Relaxed crystal structures

LaMgTl (P-62m), relaxed in r2SCAN:
{"group": "P-62m", "cell": {"a": 7.854, "c": 4.826}, "sites": [["La", "3f", 0.4251, 0, 0], ["Mg", "3g", 0.7587, 0, 0.5], ["Tl", "1a", 0, 0, 0], ["Tl", "2d", "1/3", "2/3", 0.5]]}

LaMg4Cu (P-62m), relaxed in r2SCAN:
{"group": "P-62m", "cell": {"a": 10.294, "c": 4.562}, "sites": [["La", "3f", 0.4067, 0, 0], ["Mg", "3f", 0.748, 0, 0], ["Mg", "3g", 0.1646, 0, 0.5], ["Mg", "6k", 0.1838, 0.7035, 0.5], ["Cu", "1a", 0, 0, 0], ["Cu", "2c", "1/3", "2/3", 0]]}
